Relaxed structures: R-3m RbSmO2(10-11) on Pa-3 MgTe2(110)

6 cells of RbSmO2(10-11) on 2 of MgTe2(110), with [01-1-1] along [001]; the film is strained by +4.4% and −4.8% in the plane and +0.9% along its normal. The learned potential PET-MAD placed the film on the substrate, for up to three pairs of terminations. DFT then relaxed up to 6 Å on each side of the interface, with the rest of the substrate held and the rest of the film rigid, and the same atoms of each slab alone.

The interface (36 Mg, 72 O, 36 Rb, 36 Sm and 72 Te atoms), relaxed in r2SCAN+rVV10:
252
Lattice="7.0431 0 0 0 19.9209 0 0 0 56" pbc="T T F"
Te 4.68 4.923 6.852
Te 4.68 14.883 6.852
Te 4.367 8.888 7.926
Te 4.367 18.849 7.926
Te 2.595 1.087 8.007
Te 2.595 11.047 8.007
Mg 7.023 5.008 8.399
Mg 7.023 14.968 8.399
Mg 6.939 0.112 8.485
Mg 6.939 10.073 8.485
Te 2.855 5.048 8.955
Te 2.855 15.009 8.955
Te 6.169 2.602 9.488
Te 6.169 12.563 9.488
Mg 3.574 7.519 10.426
Mg 3.574 17.48 10.426
Mg 3.378 2.477 10.477
Mg 3.378 12.437 10.477
Te 0.875 8.564 10.607
Te 0.875 18.525 10.607
Te 6.234 6.386 10.686
Te 6.234 16.347 10.686
Te 0.774 2.488 11.739
Te 0.774 12.449 11.739
Te 4.297 0.016 11.884
Te 4.297 9.976 11.884
Mg 0 0 13.034
Te 4.319 3.852 13.034
Mg 0 4.98 13.034
Te 2.724 6.108 13.034
Mg 0 9.96 13.034
Te 4.319 13.813 13.034
Mg 0 14.941 13.034
Te 2.724 16.068 13.034
Te 2.724 0 14.161
Te 2.724 9.96 14.161
Te 6.246 7.47 14.396
Te 6.246 17.431 14.396
Te 6.246 1.362 15.524
Mg 3.522 2.49 15.524
Te 0.797 3.618 15.524
Mg 3.522 7.47 15.524
Te 6.246 11.323 15.524
Mg 3.522 12.45 15.524
Te 0.797 13.578 15.524
Mg 3.522 17.431 15.524
Te 0.797 7.47 16.652
Te 0.797 17.431 16.652
Te 4.319 4.98 16.886
Te 4.319 14.941 16.886
Mg 0 0 18.014
Te 2.724 1.128 18.014
Mg 0 4.98 18.014
Te 4.319 8.832 18.014
Mg 0 9.96 18.014
Te 2.724 11.088 18.014
Mg 0 14.941 18.014
Te 4.319 18.793 18.014
Te 2.724 4.98 19.142
Te 2.724 14.941 19.142
Te 6.246 2.49 19.376
Te 6.246 12.45 19.376
Mg 3.522 2.49 20.504
Te 6.246 6.342 20.504
Mg 3.522 7.47 20.504
Te 0.797 8.598 20.504
Mg 3.522 12.45 20.504
Te 6.246 16.303 20.504
Mg 3.522 17.431 20.504
Te 0.797 18.559 20.504
Te 0.797 2.49 21.632
Te 0.797 12.45 21.632
Te 4.319 0 21.866
Te 4.319 9.96 21.866
Mg 0 0 22.994
Te 4.319 3.852 22.994
Mg 0 4.98 22.994
Te 2.724 6.108 22.994
Mg 0 9.96 22.994
Te 4.319 13.813 22.994
Mg 0 14.941 22.994
Te 2.724 16.068 22.994
Te 2.744 9.961 24.147
Te 2.748 0 24.154
Te 6.312 7.486 24.286
Te 6.247 17.432 24.368
Te 0.935 3.453 25.237
Te 6.108 11.463 25.385
Mg 3.675 7.403 25.471
Mg 3.369 12.467 25.513
Te 0.725 13.66 25.465
Mg 3.604 17.49 25.607
Mg 3.626 2.437 25.709
Te 6.308 1.311 25.789
Te 0.891 7.217 26.535
Te 0.853 17.607 26.577
Te 4.164 4.976 26.86
Te 4.129 14.831 27.127
Mg 0.098 9.721 27.226
Mg 6.795 4.737 27.344
Mg 6.964 15.266 27.709
Te 4.396 8.921 27.902
Te 2.537 10.994 28.027
Te 4.511 18.832 28.08
Te 2.878 1.254 28.407
Mg 6.929 0.769 28.597
Te 2.28 14.803 29.243
Te 1.758 4.167 29.254
Rb 5.87 11.957 29.677
Rb 4.586 6.217 30.083
Rb 1.512 18.145 30.149
O 6.755 0.86 30.487
O 1.268 3.876 31.163
O 3.854 10.711 31.228
O 4.981 13.915 31.172
O 6.146 17.359 31.198
O 2.596 7.292 31.28
Sm 5.309 19.336 31.718
Sm 6.378 2.778 31.822
Sm 2.143 9.451 31.83
Sm 4.429 15.995 31.791
Sm 0.827 6.194 31.911
Sm 3.167 12.758 31.857
O 5.846 4.898 32.497
O 3.48 18.165 32.475
O 4.655 1.567 32.637
O 0.075 8.174 32.595
O 1.256 11.491 32.562
O 2.465 14.878 32.634
Rb 1.999 0.625 32.714
Rb 3.182 3.838 33.13
Rb 5.687 10.496 33.125
Rb 6.864 13.805 33.074
Rb 4.462 7.225 33.274
Rb 0.824 17.031 33.269
O 0.22 2.545 33.856
O 6.103 19.187 33.86
O 1.451 5.851 34.008
O 2.659 9.197 34.017
O 3.817 12.517 34.028
O 5.024 15.869 33.983
Sm 5.443 1.299 34.802
Sm 6.625 4.647 34.813
Sm 0.796 8.009 34.825
Sm 1.966 11.319 34.808
Sm 3.165 14.623 34.808
Sm 4.259 17.943 34.767
O 3.615 0.102 35.62
O 4.806 3.425 35.614
O 5.99 6.719 35.624
O 0.116 10.051 35.639
O 1.297 13.391 35.629
O 2.473 16.72 35.634
Rb 2.051 2.298 36.308
Rb 3.225 5.618 36.308
Rb 4.398 8.938 36.308
Rb 5.572 12.258 36.308
Rb 6.746 15.578 36.308
Rb 0.877 18.899 36.308
O 6.238 1.05 37.022
O 0.369 4.37 37.022
O 1.543 7.69 37.022
O 2.717 11.011 37.022
O 3.891 14.331 37.022
O 5.064 17.651 37.022
Sm 5.629 3.19 37.85
Sm 6.803 6.51 37.85
Sm 0.933 9.83 37.85
Sm 2.107 13.15 37.85
Sm 3.281 16.471 37.85
Sm 4.455 19.791 37.85
O 3.843 2.009 38.676
O 5.017 5.329 38.676
O 6.191 8.649 38.676
O 0.321 11.969 38.676
O 1.495 15.289 38.676
O 2.669 18.609 38.676
Rb 0.989 0.76 39.39
Rb 2.163 4.08 39.39
Rb 3.337 7.4 39.39
Rb 4.51 10.72 39.39
Rb 5.684 14.04 39.39
Rb 6.858 17.361 39.39
O 6.35 2.832 40.104
O 0.481 6.152 40.104
O 1.655 9.473 40.104
O 2.829 12.793 40.104
O 4.002 16.113 40.104
O 5.176 19.433 40.104
Sm 4.567 1.652 40.932
Sm 5.741 4.972 40.932
Sm 6.915 8.292 40.932
Sm 1.045 11.612 40.932
Sm 2.219 14.933 40.932
Sm 3.393 18.253 40.932
O 2.781 0.471 41.758
O 3.955 3.791 41.758
O 5.129 7.111 41.758
O 6.303 10.431 41.758
O 0.433 13.751 41.758
O 1.607 17.071 41.758
Rb 1.101 2.542 42.472
Rb 2.275 5.862 42.472
Rb 3.449 9.182 42.472
Rb 4.622 12.502 42.472
Rb 5.796 15.823 42.472
Rb 6.97 19.143 42.472
O 5.328 1.43 43.066
O 6.504 4.749 43.073
O 0.633 8.07 43.066
O 1.808 11.39 43.073
O 2.981 14.711 43.066
O 4.156 18.03 43.073
Sm 3.57 0.175 43.875
Sm 4.731 3.483 43.872
Sm 5.918 6.816 43.875
Sm 0.035 10.123 43.872
Sm 1.222 13.456 43.875
Sm 2.383 16.764 43.872
O 2.889 2.266 44.707
O 4.1 5.585 44.674
O 5.237 8.906 44.707
O 6.447 12.225 44.674
O 0.542 15.546 44.707
O 1.752 18.866 44.674
Rb 7.016 1.03 45.659
Rb 1.133 4.331 45.723
Rb 2.321 7.67 45.659
Rb 3.481 10.971 45.723
Rb 4.668 14.31 45.659
Rb 5.829 17.612 45.723
O 5.457 3.238 46.006
O 6.671 6.611 46.021
O 0.762 9.878 46.006
O 1.976 13.251 46.021
O 3.11 16.518 46.006
O 4.324 19.891 46.021
Sm 4.812 5.318 46.7
Sm 0.117 11.958 46.7
Sm 2.465 18.599 46.7
Sm 3.547 2.034 46.768
Sm 5.895 8.675 46.768
Sm 1.2 15.315 46.768
O 2.02 0.658 47.636
O 3.211 4.108 47.621
O 4.367 7.299 47.636
O 5.559 10.748 47.621
O 6.715 13.939 47.636
O 0.863 17.388 47.621
Rb 2.652 6.111 49.345
Rb 5 12.751 49.345
Rb 0.304 19.392 49.345

The strained slab of R-3m RbSmO2(10-11) alone (72 O, 36 Rb and 36 Sm atoms), relaxed in r2SCAN+rVV10:
144
Lattice="7.0431 0 0 0 19.9209 0 0 0 33.6" pbc="T T F"
Rb 3.502 5.169 7.167
Rb 5.85 11.809 7.167
Rb 1.155 18.449 7.167
O 0.16 0.642 8.423
O 1.377 4.121 8.411
O 2.508 7.282 8.423
O 3.725 10.761 8.411
O 4.856 13.923 8.423
O 6.072 17.401 8.411
Sm 6.81 2.754 9.232
Sm 2.115 9.394 9.232
Sm 4.462 16.035 9.232
Sm 0.789 6.131 9.286
Sm 3.137 12.771 9.286
Sm 5.484 19.412 9.286
O 4.821 1.604 10.012
O 5.915 4.835 9.961
O 0.126 8.244 10.012
O 1.22 11.476 9.961
O 2.473 14.885 10.012
O 3.567 18.116 9.961
Rb 2.124 0.496 10.444
Rb 4.471 7.136 10.444
Rb 6.819 13.777 10.444
Rb 3.27 3.783 10.515
Rb 5.618 10.424 10.515
Rb 0.922 17.064 10.515
O 0.388 2.551 11.37
O 1.502 5.869 11.387
O 2.736 9.192 11.37
O 3.85 12.509 11.387
O 5.084 15.832 11.37
O 6.198 19.149 11.387
Sm 5.526 1.343 12.213
Sm 6.676 4.652 12.207
Sm 0.831 7.984 12.213
Sm 1.981 11.293 12.207
Sm 3.179 14.624 12.213
Sm 4.329 17.933 12.207
O 3.689 0.098 13.016
O 4.861 3.418 13.034
O 6.037 6.738 13.016
O 0.165 10.059 13.034
O 1.341 13.378 13.016
O 2.513 16.699 13.034
Rb 2.103 2.293 13.712
Rb 3.276 5.613 13.712
Rb 4.45 8.933 13.712
Rb 5.624 12.253 13.712
Rb 6.798 15.573 13.712
Rb 0.929 18.894 13.712
O 6.29 1.045 14.426
O 0.421 4.365 14.426
O 1.595 7.685 14.426
O 2.768 11.005 14.426
O 3.942 14.326 14.426
O 5.116 17.646 14.426
Sm 5.681 3.185 15.254
Sm 6.854 6.505 15.254
Sm 0.985 9.825 15.254
Sm 2.159 13.145 15.254
Sm 3.333 16.465 15.254
Sm 4.507 19.786 15.254
O 3.895 2.004 16.08
O 5.069 5.324 16.08
O 6.242 8.644 16.08
O 0.373 11.964 16.08
O 1.547 15.284 16.08
O 2.721 18.604 16.08
Rb 1.041 0.755 16.794
Rb 2.215 4.075 16.794
Rb 3.388 7.395 16.794
Rb 4.562 10.715 16.794
Rb 5.736 14.036 16.794
Rb 6.91 17.356 16.794
O 6.402 2.827 17.508
O 0.533 6.147 17.508
O 1.706 9.468 17.508
O 2.88 12.788 17.508
O 4.054 16.108 17.508
O 5.228 19.428 17.508
Sm 4.619 1.647 18.336
Sm 5.793 4.967 18.336
Sm 6.966 8.287 18.336
Sm 1.097 11.607 18.336
Sm 2.271 14.928 18.336
Sm 3.445 18.248 18.336
O 2.833 0.466 19.162
O 4.007 3.786 19.162
O 5.181 7.106 19.162
O 6.354 10.426 19.162
O 0.485 13.746 19.162
O 1.659 17.066 19.162
Rb 1.153 2.537 19.876
Rb 2.326 5.857 19.876
Rb 3.5 9.177 19.876
Rb 4.674 12.497 19.876
Rb 5.848 15.818 19.876
Rb 7.022 19.138 19.876
O 5.38 1.425 20.47
O 6.556 4.744 20.477
O 0.685 8.065 20.47
O 1.86 11.385 20.477
O 3.033 14.706 20.47
O 4.208 18.025 20.477
Sm 3.622 0.17 21.279
Sm 4.782 3.478 21.276
Sm 5.969 6.811 21.279
Sm 0.087 10.118 21.276
Sm 1.274 13.451 21.279
Sm 2.435 16.759 21.276
O 2.941 2.261 22.111
O 4.152 5.58 22.078
O 5.289 8.901 22.111
O 6.499 12.22 22.078
O 0.593 15.541 22.111
O 1.804 18.861 22.078
Rb 0.025 1.025 23.063
Rb 1.185 4.326 23.127
Rb 2.372 7.665 23.063
Rb 3.533 10.966 23.127
Rb 4.72 14.305 23.063
Rb 5.88 17.607 23.127
O 5.509 3.233 23.41
O 6.723 6.606 23.425
O 0.814 9.873 23.41
O 2.028 13.246 23.425
O 3.162 16.514 23.41
O 4.375 19.886 23.425
Sm 4.864 5.313 24.103
Sm 0.169 11.953 24.103
Sm 2.516 18.594 24.103
Sm 3.599 2.029 24.172
Sm 5.947 8.669 24.172
Sm 1.251 15.31 24.172
O 2.071 0.653 25.04
O 3.263 4.103 25.025
O 4.419 7.294 25.04
O 5.611 10.743 25.025
O 6.767 13.934 25.04
O 0.915 17.383 25.025
Rb 2.704 6.106 26.749
Rb 5.051 12.746 26.749
Rb 0.356 19.387 26.749
